Relaxed structures: Ia-3 Gd2O3(110) on Fm-3m Cs2TeCl6(110)

2 cells of Gd2O3(110) on 2 of Cs2TeCl6(110), with [001] along [001]; the film is strained by −3.1% and −3.1% in the plane and +2.7% along its normal. The learned potential PET-MAD placed the film on the substrate, for up to three pairs of terminations. DFT then relaxed up to 6 Å on each side of the interface, with the rest of the substrate held and the rest of the film rigid, and the same atoms of each slab alone.

The interface (60 Cl, 20 Cs, 80 Gd, 120 O and 10 Te atoms), relaxed in r2SCAN+rVV10:
290
Lattice="0 10.3828 0 -14.6835 0 0 0 0 51.2" pbc="T T F"
Cl -12.825 0 6.745
Cl -9.197 0.002 6.747
Cl -5.484 0 6.745
Cl -1.855 0.002 6.747
Te -14.682 -0.001 8.446
Te -7.34 -0.001 8.446
Cl -7.343 2.558 8.515
Cl -0.001 2.558 8.515
Cl -7.346 7.821 8.506
Cl -0.004 7.821 8.506
Cs -11.009 2.466 8.615
Cs -3.667 2.466 8.615
Cs -11.008 7.914 8.606
Cs -3.667 7.914 8.606
Cl -9.227 5.191 10.349
Cl -1.885 5.191 10.349
Cl -12.893 10.376 10.331
Cl -9.13 10.378 10.331
Cl -5.551 10.376 10.331
Cl -1.788 10.378 10.331
Cl -12.803 5.19 10.355
Cl -5.461 5.19 10.355
Cl -11.013 2.641 12.193
Cs -7.342 2.596 12.193
Cl -3.671 2.641 12.193
Cs 0 2.596 12.193
Te -11.013 5.191 12.193
Te -3.671 5.191 12.193
Cl -11.013 7.742 12.193
Cl -3.671 7.742 12.193
Cs -7.342 7.787 12.193
Cs 0 7.787 12.193
Cl -12.816 5.191 13.996
Cl -9.209 5.191 13.996
Cl -5.474 5.191 13.996
Cl -1.868 5.191 13.996
Cl -12.88 0 14.061
Cl -9.145 0 14.061
Cl -5.539 0 14.061
Cl -1.803 0 14.061
Te -7.342 0 15.864
Te 0 0 15.864
Cs -11.013 2.596 15.864
Cl -7.342 2.55 15.864
Cs -3.671 2.596 15.864
Cl 0 2.55 15.864
Cs -11.013 7.787 15.864
Cl -7.342 7.833 15.864
Cs -3.671 7.787 15.864
Cl 0 7.833 15.864
Cl -12.88 0 17.667
Cl -9.145 0 17.667
Cl -5.539 0 17.667
Cl -1.803 0 17.667
Cl -12.816 5.191 17.732
Cl -9.209 5.191 17.732
Cl -5.474 5.191 17.732
Cl -1.868 5.191 17.732
Cs -7.308 2.578 19.536
Cl -3.658 2.625 19.477
Cl -11.03 2.657 19.536
Te -11.007 5.184 19.528
Te -3.678 5.196 19.528
Cl -10.997 7.764 19.483
Cs -0.03 7.769 19.522
Cs -0.023 2.589 19.551
Cl -3.684 7.722 19.556
Cs -7.31 7.902 19.634
Cl -5.506 5.138 21.337
Cl -12.985 0.003 21.356
Cl -5.498 0.053 21.401
Cl -12.809 5.209 21.366
Cl -9.208 5.176 21.382
Cl -1.875 5.163 21.364
Cl -1.801 10.298 21.36
Cl -9.106 0.264 21.478
Cs -10.922 7.94 22.913
Cs -3.583 2.46 22.981
Cl -0.006 7.764 23.191
Te -0.053 10.286 23.199
Cl -0.078 2.498 23.304
Te -7.282 0.253 23.38
Cs -11.167 2.566 23.351
Cl -7.439 8.136 23.378
Cs -3.853 7.238 23.689
Cl -6.988 2.924 23.887
Cl -12.714 10.191 24.772
Cl -9.143 0.259 24.939
Cl -2.003 10.19 24.913
Cl -5.384 0.005 25.001
O -11.15 2.265 26.589
O -3.428 4.295 26.584
O -3.768 7.372 26.615
Gd -5.244 3.008 26.682
O -14.578 1.484 26.846
O -7.198 6.641 26.776
Gd -12.542 8.228 26.811
Gd -1.786 2.705 26.931
O -10.699 9.467 26.924
Gd -9.112 2.849 27.038
O -11.088 6.665 27.031
O -14.482 7.267 27.048
Gd -9.091 7.887 26.975
Gd -1.773 8.122 27.029
O -3.79 1.552 27.15
O -7.13 2.038 27.147
Gd -13.099 3.097 27.239
O -0.333 4.275 27.199
Gd -5.721 8.298 27.218
O -7.635 9.416 27.291
Gd -3.788 5.666 28.336
Gd -11.164 0.505 28.504
O -9.083 4.407 28.513
O -5.565 4.153 28.552
O -12.962 9.362 28.639
O -1.766 9.625 28.553
Gd -7.274 0.533 28.811
O -12.664 4.684 28.799
Gd -14.644 5.739 28.769
Gd -7.252 5.72 28.807
O -1.964 6.844 28.85
O -5.298 9.849 28.806
Gd -14.645 0.566 28.861
O -9.306 1.654 28.874
O -12.841 1.905 29.131
O -1.657 2.107 29.08
Gd -10.776 5.763 29.11
O -5.451 7.056 29.092
O -8.969 7.24 29.087
Gd -3.454 0.606 29.15
Gd -1.582 8.32 30.55
Gd -8.897 3.145 30.555
O -0.159 4.323 30.645
O -3.5 4.824 30.579
O -10.849 10.003 30.611
O -6.98 1.907 30.712
O -14.337 7.086 30.698
O -7.493 9.493 30.665
Gd -12.807 3.461 30.8
Gd -5.437 3.535 30.774
Gd -5.455 8.618 30.787
Gd -12.805 8.696 30.811
O -3.939 1.91 30.926
O -7.393 4.787 30.925
O -11.276 7.083 30.893
O -10.747 4.308 30.961
Gd -9.338 8.345 31.048
O -3.416 9.495 30.979
O -0.077 9.958 30.955
Gd -2.003 3.176 31.053
O -12.739 1.89 32.419
O -5.398 7.082 32.419
Gd -7.502 0.587 32.488
O -9.264 2.086 32.518
Gd -0.161 5.778 32.488
O -1.923 7.277 32.518
Gd -10.958 0.555 32.743
Gd -3.616 0.552 32.743
O -1.632 1.597 32.66
Gd -10.958 5.744 32.743
Gd -3.617 5.746 32.743
O -8.973 6.789 32.66
O -12.945 4.703 32.829
O -5.603 9.894 32.829
Gd -14.414 0.522 32.998
O -5.31 4.214 32.967
Gd -7.072 5.714 32.998
O -12.652 9.405 32.967
O -1.838 4.41 33.066
O -9.18 9.601 33.066
Gd -12.569 3.15 34.429
Gd -5.227 8.341 34.429
O -3.83 2.007 34.527
O -11.172 7.198 34.527
O -7.198 1.533 34.55
O -10.65 4.413 34.593
O -14.539 6.724 34.55
O -3.308 9.605 34.593
Gd -9.118 2.798 34.69
Gd -1.775 2.849 34.686
Gd -9.116 8.04 34.686
Gd -1.777 7.989 34.69
O -11.04 1.518 34.83
O -14.404 1.996 34.848
O -7.587 4.411 34.786
O -3.699 6.709 34.83
O -7.063 7.188 34.848
O -0.245 9.602 34.786
Gd -5.67 3.16 34.949
Gd -13.012 8.352 34.949
O -1.718 4.402 36.311
O -9.059 9.594 36.311
Gd -3.833 0.528 36.374
O -12.941 4.212 36.405
Gd -11.175 5.72 36.374
O -5.6 9.403 36.405
Gd -14.629 0.558 36.634
Gd -7.285 0.554 36.633
O -5.304 4.708 36.556
Gd -14.627 5.745 36.633
Gd -7.288 5.749 36.634
O -12.646 9.9 36.556
O -1.931 1.595 36.714
O -9.273 6.786 36.714
Gd -10.739 0.579 36.892
O -8.974 2.087 36.863
Gd -3.397 5.771 36.892
O -1.632 7.279 36.863
O -5.514 1.898 36.955
O -12.856 7.089 36.955
Gd -1.562 3.143 38.319
Gd -8.903 8.334 38.319
O -7.514 4.306 38.419
O -10.876 4.78 38.438
O -0.172 9.498 38.419
O -3.534 9.972 38.438
O -14.33 1.89 38.483
O -6.989 7.081 38.483
Gd -12.798 3.502 38.578
Gd -5.458 3.453 38.58
Gd -12.8 8.644 38.58
Gd -5.456 8.693 38.578
O -11.265 1.884 38.676
O -3.402 4.292 38.741
O -0.035 4.768 38.718
O -3.923 7.075 38.676
O -10.744 9.483 38.741
O -7.377 9.96 38.718
Gd -9.348 3.149 38.838
Gd -2.007 8.34 38.838
O -5.412 1.886 40.142
O -12.754 7.077 40.142
Gd -0.174 0.581 40.229
O -1.939 2.07 40.244
Gd -7.516 5.772 40.229
O -9.281 7.261 40.244
O -8.976 1.583 40.412
O -1.634 6.775 40.412
Gd -3.618 0.547 40.466
Gd -10.966 0.561 40.468
O -5.612 4.715 40.539
Gd -10.959 5.739 40.466
Gd -3.624 5.752 40.468
O -12.954 9.907 40.539
Gd -7.064 0.524 40.706
O -12.639 4.224 40.735
Gd -14.406 5.715 40.706
O -5.298 9.415 40.735
O -9.19 4.383 40.811
O -1.848 9.575 40.811
Gd -5.237 3.192 42.133
Gd -12.579 8.383 42.133
O -14.533 1.572 42.235
O -3.315 4.401 42.242
O -7.191 6.764 42.235
O -10.657 9.592 42.242
O -11.198 1.995 42.255
O -3.856 7.187 42.255
Gd -1.778 2.83 42.404
Gd -9.12 8.021 42.404
O -3.709 1.538 42.499
O -7.074 2 42.534
Gd -9.151 2.824 42.465
O -0.226 4.428 42.525
O -11.051 6.73 42.499
O -14.415 7.191 42.534
Gd -1.809 8.015 42.465
O -7.568 9.62 42.525
Gd -12.978 3.202 42.804
Gd -5.636 8.393 42.804
O -9.116 4.446 43.922
O -1.774 9.637 43.922
Gd -11.253 0.559 43.98
O -5.643 4.273 43.975
Gd -3.911 5.75 43.98
O -12.985 9.465 43.975
Gd -7.283 0.617 44.133
Gd -14.624 5.808 44.133
Gd -14.606 0.589 44.183
Gd -7.264 5.78 44.183
O -9.264 1.317 44.342
O -12.647 4.9 44.309
O -1.922 6.508 44.342
O -5.305 10.092 44.309
Gd -3.308 0.597 44.377
Gd -10.65 5.789 44.377
O -12.885 1.849 44.537
O -1.688 2.046 44.481
O -5.543 7.04 44.537
O -9.03 7.238 44.481

The strained slab of Ia-3 Gd2O3(110) alone (80 Gd and 120 O atoms), relaxed in r2SCAN+rVV10:
200
Lattice="0 10.3828 0 -14.6835 0 0 0 0 30.72" pbc="T T F"
O -14.598 1.432 6.429
O -11.143 2.159 6.392
Gd -5.184 3.057 6.391
O -3.376 4.302 6.441
O -7.256 6.623 6.429
O -3.801 7.351 6.392
Gd -12.525 8.248 6.391
O -10.718 9.494 6.441
O -7.139 2.078 6.613
Gd -1.781 2.724 6.619
O -14.481 7.269 6.613
Gd -9.123 7.916 6.619
Gd -9.15 2.864 6.679
Gd -1.809 8.056 6.679
O -3.789 1.515 6.755
O -0.289 4.261 6.828
O -11.131 6.707 6.755
O -7.631 9.453 6.828
Gd -13.088 3.05 6.869
Gd -5.746 8.241 6.869
Gd -11.145 0.5 8.089
Gd -3.803 5.691 8.089
O -5.597 4.141 8.243
O -9.113 4.402 8.169
O -12.939 9.333 8.243
O -1.771 9.593 8.169
Gd -7.251 0.552 8.378
O -12.644 4.643 8.425
Gd -14.593 5.743 8.378
O -5.302 9.834 8.425
Gd -14.637 0.519 8.467
O -9.263 1.636 8.497
Gd -7.295 5.71 8.467
O -1.922 6.828 8.497
O -1.638 2.067 8.729
O -8.98 7.259 8.729
Gd -3.448 0.575 8.779
O -12.862 1.866 8.769
Gd -10.789 5.767 8.779
O -5.52 7.057 8.769
Gd -8.908 3.123 10.194
O -3.504 4.814 10.249
Gd -1.566 8.314 10.194
O -10.846 10.005 10.249
O -6.979 1.892 10.331
O -0.162 4.328 10.262
O -14.321 7.083 10.331
O -7.504 9.52 10.262
Gd -12.816 3.441 10.431
Gd -5.449 3.511 10.439
Gd -5.474 8.633 10.431
Gd -12.791 8.703 10.439
O -3.932 1.896 10.55
O -11.274 7.087 10.55
O -10.757 4.291 10.61
O -7.412 4.763 10.578
O -3.415 9.483 10.61
O -0.071 9.955 10.578
Gd -1.995 3.166 10.689
Gd -9.337 8.357 10.689
Gd -7.502 0.582 12.125
O -12.739 1.886 12.055
Gd -0.161 5.774 12.125
O -5.398 7.077 12.055
O -9.264 2.081 12.155
O -1.923 7.273 12.155
O -1.632 1.593 12.297
O -8.973 6.784 12.297
Gd -3.616 0.548 12.38
Gd -10.958 0.55 12.379
Gd -10.957 5.739 12.38
Gd -3.616 5.742 12.379
O -12.945 4.698 12.465
O -5.603 9.89 12.465
Gd -14.414 0.518 12.635
O -5.31 4.209 12.603
Gd -7.072 5.709 12.635
O -12.652 9.401 12.603
O -1.838 4.405 12.703
O -9.18 9.597 12.703
Gd -12.569 3.145 14.066
Gd -5.227 8.337 14.066
O -7.197 1.529 14.187
O -3.83 2.002 14.164
O -10.65 4.409 14.229
O -14.539 6.72 14.187
O -11.171 7.194 14.164
O -3.308 9.6 14.229
Gd -9.118 2.793 14.326
Gd -1.774 2.845 14.323
Gd -9.116 8.036 14.323
Gd -1.776 7.985 14.326
O -7.586 4.407 14.423
O -0.245 9.598 14.423
O -11.04 1.513 14.466
O -14.404 1.992 14.485
O -3.699 6.705 14.466
O -7.062 7.183 14.485
Gd -5.67 3.156 14.586
Gd -13.012 8.347 14.586
O -1.718 4.398 15.948
O -9.059 9.589 15.948
Gd -3.833 0.524 16.011
O -12.941 4.207 16.042
Gd -11.175 5.715 16.011
O -5.599 9.399 16.042
O -5.304 4.704 16.193
O -12.646 9.895 16.193
Gd -7.285 0.549 16.27
Gd -14.629 0.553 16.271
Gd -14.627 5.741 16.27
Gd -7.287 5.745 16.271
O -1.931 1.59 16.351
O -9.273 6.781 16.351
Gd -10.739 0.575 16.529
O -8.973 2.083 16.5
Gd -3.397 5.766 16.529
O -1.632 7.274 16.5
O -5.514 1.893 16.592
O -12.856 7.084 16.592
Gd -1.562 3.138 17.956
Gd -8.903 8.329 17.956
O -14.33 1.885 18.12
O -7.514 4.302 18.056
O -10.876 4.776 18.075
O -6.988 7.077 18.12
O -0.172 9.493 18.056
O -3.534 9.967 18.075
Gd -5.458 3.448 18.217
Gd -12.798 3.497 18.215
Gd -12.8 8.64 18.217
Gd -5.456 8.688 18.215
O -11.265 1.879 18.312
O -3.923 7.071 18.312
O -3.402 4.287 18.378
O -0.035 4.764 18.355
O -10.744 9.479 18.378
O -7.377 9.955 18.355
Gd -9.348 3.144 18.475
Gd -2.007 8.336 18.475
O -5.412 1.881 19.779
O -12.754 7.073 19.779
Gd -0.174 0.577 19.865
O -1.939 2.065 19.881
Gd -7.515 5.768 19.865
O -9.281 7.257 19.881
O -8.975 1.579 20.049
O -1.634 6.77 20.049
Gd -3.618 0.543 20.103
Gd -10.966 0.556 20.105
Gd -10.959 5.734 20.103
Gd -3.624 5.748 20.105
O -5.612 4.711 20.176
O -12.954 9.902 20.176
Gd -7.064 0.519 20.343
Gd -14.405 5.711 20.343
O -12.639 4.22 20.372
O -9.19 4.379 20.448
O -5.298 9.411 20.372
O -1.848 9.57 20.448
Gd -5.237 3.188 21.77
Gd -12.579 8.379 21.77
O -14.533 1.568 21.872
O -11.198 1.991 21.892
O -3.315 4.396 21.878
O -7.191 6.759 21.872
O -3.856 7.182 21.892
O -10.657 9.588 21.878
Gd -1.778 2.825 22.041
Gd -9.12 8.017 22.041
O -3.709 1.534 22.135
Gd -9.151 2.819 22.101
O -11.051 6.725 22.135
Gd -1.809 8.011 22.101
O -7.074 1.995 22.171
O -0.226 4.424 22.162
O -14.415 7.187 22.171
O -7.568 9.615 22.162
Gd -12.978 3.197 22.441
Gd -5.636 8.389 22.441
Gd -11.253 0.554 23.616
O -5.643 4.269 23.612
O -9.116 4.441 23.558
Gd -3.911 5.746 23.616
O -12.985 9.46 23.612
O -1.774 9.633 23.558
Gd -14.606 0.585 23.82
Gd -7.282 0.612 23.77
Gd -14.624 5.803 23.77
Gd -7.264 5.776 23.82
O -12.647 4.896 23.946
O -5.305 10.087 23.946
Gd -3.308 0.593 24.014
O -9.264 1.312 23.979
Gd -10.65 5.784 24.014
O -1.922 6.503 23.979
O -1.688 2.042 24.118
O -9.03 7.233 24.118
O -12.884 1.845 24.174
O -5.543 7.036 24.174

The interface (60 Cl, 20 Cs, 80 Gd, 120 O and 10 Te atoms), relaxed in r2SCAN+rVV10:
290
Lattice="0 10.3828 0 -14.6835 0 0 0 0 51.2" pbc="T T F"
Cl -12.825 0 6.554
Cl -9.197 0.002 6.556
Cl -5.484 0 6.554
Cl -1.855 0.002 6.556
Te -14.682 -0.001 8.255
Te -7.34 -0.001 8.255
Cl -7.343 2.558 8.324
Cl -0.001 2.558 8.324
Cl -7.346 7.821 8.315
Cl -0.004 7.821 8.315
Cs -11.009 2.466 8.424
Cs -3.667 2.466 8.424
Cs -11.008 7.914 8.415
Cs -3.667 7.914 8.415
Cl -12.893 10.376 10.141
Cl -9.13 10.378 10.141
Cl -5.551 10.376 10.141
Cl -1.788 10.378 10.141
Cl -12.803 5.19 10.164
Cl -9.227 5.191 10.159
Cl -5.461 5.19 10.164
Cl -1.885 5.191 10.159
Cl -11.013 2.641 12.002
Cs -7.342 2.596 12.002
Cl -3.671 2.641 12.002
Cs 0 2.596 12.002
Te -11.013 5.191 12.002
Te -3.671 5.191 12.002
Cl -11.013 7.742 12.002
Cl -3.671 7.742 12.002
Cs -7.342 7.787 12.002
Cs 0 7.787 12.002
Cl -12.816 5.191 13.806
Cl -9.209 5.191 13.806
Cl -5.474 5.191 13.806
Cl -1.868 5.191 13.806
Cl -12.88 0 13.87
Cl -9.145 0 13.87
Cl -5.539 0 13.87
Cl -1.803 0 13.87
Te -7.342 0 15.673
Te 0 0 15.673
Cs -11.013 2.596 15.673
Cl -7.342 2.55 15.673
Cs -3.671 2.596 15.673
Cl 0 2.55 15.673
Cs -11.013 7.787 15.673
Cl -7.342 7.833 15.673
Cs -3.671 7.787 15.673
Cl 0 7.833 15.673
Cl -12.88 0 17.477
Cl -9.145 0 17.477
Cl -5.539 0 17.477
Cl -1.803 0 17.477
Cl -12.816 5.191 17.541
Cl -9.209 5.191 17.541
Cl -5.474 5.191 17.541
Cl -1.868 5.191 17.541
Cs -7.304 2.628 19.342
Cl -10.999 2.651 19.29
Cl -3.67 2.655 19.326
Cs -0.023 2.671 19.262
Cs -14.663 7.753 19.285
Cl -11.006 7.75 19.325
Cs -7.351 7.772 19.318
Cl -3.679 7.756 19.289
Te -11.005 5.231 19.353
Te -3.671 5.171 19.359
Cl -12.983 0.1 21.005
Cl -1.806 10.381 21.012
Cl -9.044 0.052 21.138
Cl -12.795 5.215 21.182
Cl -9.198 5.212 21.161
Cl -5.459 5.201 21.186
Cl -1.867 5.222 21.153
Cl -5.553 10.363 21.204
Cs -10.954 2.603 22.744
Te -0.069 0.079 22.767
Cl -0.152 2.598 22.808
Cs -3.641 7.848 22.762
Cl -14.647 7.898 22.837
Cl -7.43 7.824 22.91
Cl -7.243 2.537 23.014
Te -7.316 10.361 22.964
Cs -11.162 7.645 24.102
Cl -12.714 0.261 24.424
Cs -3.802 2.91 24.409
Cl -1.995 10.296 24.516
Cl -9.372 0.103 24.593
Cl -5.432 10.063 24.728
O -11.03 6.877 26.916
O -3.723 1.731 26.962
O -3.887 4.749 26.959
O -0.258 1.996 27.114
Gd -5.884 5.755 27.12
O -7.59 7.149 27.073
Gd -13.255 0.538 27.15
O -14.637 6.434 27.15
Gd -1.957 0.426 27.349
O -7.308 1.289 27.298
Gd -9.297 0.51 27.41
Gd -9.287 5.592 27.394
Gd -1.958 5.776 27.412
O -11.3 9.914 27.359
O -10.939 4.068 27.544
Gd -5.359 0.381 27.563
Gd -12.697 5.58 27.594
O -3.573 9.275 27.603
O -7.357 4.364 27.662
O -0.08 9.566 27.72
Gd -3.613 3.088 28.736
Gd -10.937 8.256 28.789
O -1.707 4.357 29.019
O -12.879 1.44 29.116
O -9.493 1.871 29.084
Gd -7.409 2.709 29.149
O -5.483 6.562 29.069
O -2.131 7.081 29.093
O -8.999 9.494 29.063
Gd -0.145 2.721 29.202
Gd -7.461 7.885 29.195
Gd -0.061 7.927 29.171
O -5.356 1.849 29.335
O -9.401 6.576 29.339
O -12.714 7.022 29.314
O -2.107 1.465 29.354
O -13.271 4.303 29.374
O -5.92 9.469 29.371
Gd -11.339 3.055 29.493
Gd -3.988 8.264 29.511
O -7.403 4.281 30.842
O -0.067 9.47 30.84
Gd -9.496 0.385 30.917
O -3.936 4.071 30.891
Gd -2.156 5.579 30.925
O -11.283 9.248 30.898
O -10.962 4.58 31.107
O -3.622 9.773 31.117
Gd -12.958 0.432 31.168
Gd -5.6 0.462 31.171
O -7.592 1.487 31.229
Gd -12.941 5.644 31.183
Gd -5.611 5.608 31.177
O -0.246 6.678 31.231
Gd -1.732 0.488 31.418
O -14.646 1.988 31.392
Gd -9.065 5.661 31.431
O -7.293 7.178 31.376
O -11.148 1.759 31.505
O -3.804 6.948 31.506
Gd -7.224 3.032 32.856
Gd -14.566 8.223 32.856
O -5.309 1.779 33.02
O -13.177 4.196 32.956
O -1.855 4.67 32.975
O -12.651 6.97 33.02
O -5.835 9.387 32.956
O -9.197 9.861 32.975
Gd -11.121 3.342 33.117
Gd -3.777 3.391 33.115
Gd -3.78 8.534 33.117
Gd -11.119 8.582 33.115
O -2.244 1.773 33.213
O -9.586 6.965 33.213
O -9.065 4.181 33.278
O -5.698 4.658 33.255
O -1.723 9.373 33.278
O -13.04 9.849 33.255
Gd -0.328 3.038 33.375
Gd -7.67 8.23 33.375
O -11.06 1.78 34.737
O -3.719 6.971 34.737
Gd -5.823 0.476 34.806
O -7.586 1.975 34.837
Gd -13.165 5.668 34.806
O -0.244 7.167 34.837
O -14.636 1.487 34.978
O -7.295 6.678 34.978
Gd -9.279 0.444 35.061
Gd -1.937 0.442 35.062
O -11.266 4.592 35.147
Gd -9.279 5.633 35.062
Gd -1.938 5.636 35.061
O -3.924 9.784 35.147
Gd -12.735 0.412 35.316
O -3.631 4.103 35.285
Gd -5.393 5.603 35.316
O -10.973 9.295 35.285
O -0.159 4.299 35.385
O -7.501 9.491 35.385
Gd -10.89 3.039 36.748
Gd -3.548 8.231 36.748
O -2.151 1.897 36.845
O -9.493 7.088 36.845
O -5.519 1.423 36.869
O -8.971 4.303 36.911
O -12.86 6.614 36.869
O -1.629 9.494 36.911
Gd -7.439 2.687 37.008
Gd -0.096 2.739 37.005
Gd -7.437 7.93 37.005
Gd -0.098 7.879 37.008
O -9.361 1.407 37.148
O -5.907 4.301 37.105
O -2.02 6.598 37.148
O -13.249 9.492 37.105
O -12.725 1.886 37.166
O -5.384 7.077 37.166
Gd -3.991 3.05 37.267
Gd -11.333 8.241 37.267
O -0.039 4.292 38.629
O -7.38 9.483 38.629
Gd -2.154 0.418 38.693
O -11.262 4.101 38.724
Gd -9.496 5.609 38.693
O -3.921 9.292 38.724
O -3.626 4.598 38.875
O -10.967 9.789 38.875
Gd -12.95 0.447 38.953
Gd -5.607 0.443 38.952
O -0.252 1.484 39.032
Gd -12.948 5.635 38.952
Gd -5.609 5.639 38.953
O -7.594 6.675 39.032
Gd -9.06 0.469 39.211
O -7.295 1.977 39.181
Gd -1.718 5.66 39.211
O -14.636 7.168 39.181
O -3.835 1.787 39.274
O -11.177 6.978 39.274
Gd -14.561 3.06 40.594
Gd -7.22 8.251 40.594
O -12.628 1.792 40.74
O -5.829 4.178 40.675
O -9.171 4.641 40.692
O -5.287 6.984 40.74
O -13.171 9.369 40.675
O -1.829 9.832 40.692
Gd -11.116 3.395 40.84
Gd -3.756 3.353 40.849
Gd -11.097 8.545 40.849
Gd -3.774 8.586 40.84
O -9.589 1.792 40.955
O -1.712 4.208 41.012
O -13.041 4.689 41.027
O -2.247 6.983 40.955
O -9.053 9.399 41.012
O -5.7 9.88 41.027
Gd -7.673 3.028 41.08
Gd -0.332 8.219 41.08
Gd -13.142 0.452 42.482
O -3.687 1.77 42.459
O -0.246 1.926 42.48
Gd -5.8 5.643 42.482
O -11.028 6.961 42.459
O -7.588 7.117 42.48
O -7.304 1.491 42.719
O -14.646 6.683 42.719
Gd -1.929 0.422 42.78
O -3.925 4.571 42.816
Gd -9.271 5.614 42.78
O -11.267 9.763 42.816
Gd -9.309 0.434 42.857
Gd -1.968 5.626 42.857
O -10.959 4.083 42.987
O -3.617 9.274 42.987
Gd -5.402 0.416 43.13
O -7.482 4.286 43.087
Gd -12.744 5.607 43.13
O -0.14 9.477 43.087
Gd -3.465 2.947 44.337
Gd -10.807 8.138 44.337
O -12.832 1.424 44.443
O -1.61 4.162 44.381
O -5.49 6.616 44.443
O -8.952 9.353 44.381
Gd -7.423 2.718 44.51
Gd -0.11 2.653 44.547
Gd -7.451 7.844 44.547
Gd -0.082 7.909 44.51
O -9.451 1.998 44.585
O -2.109 7.189 44.585
O -13.18 4.195 44.728
O -5.838 9.386 44.728
O -1.946 1.374 44.763
O -5.417 2.107 44.786
Gd -11.415 2.932 44.759
O -9.287 6.566 44.763
O -12.759 7.298 44.786
Gd -4.073 8.124 44.759
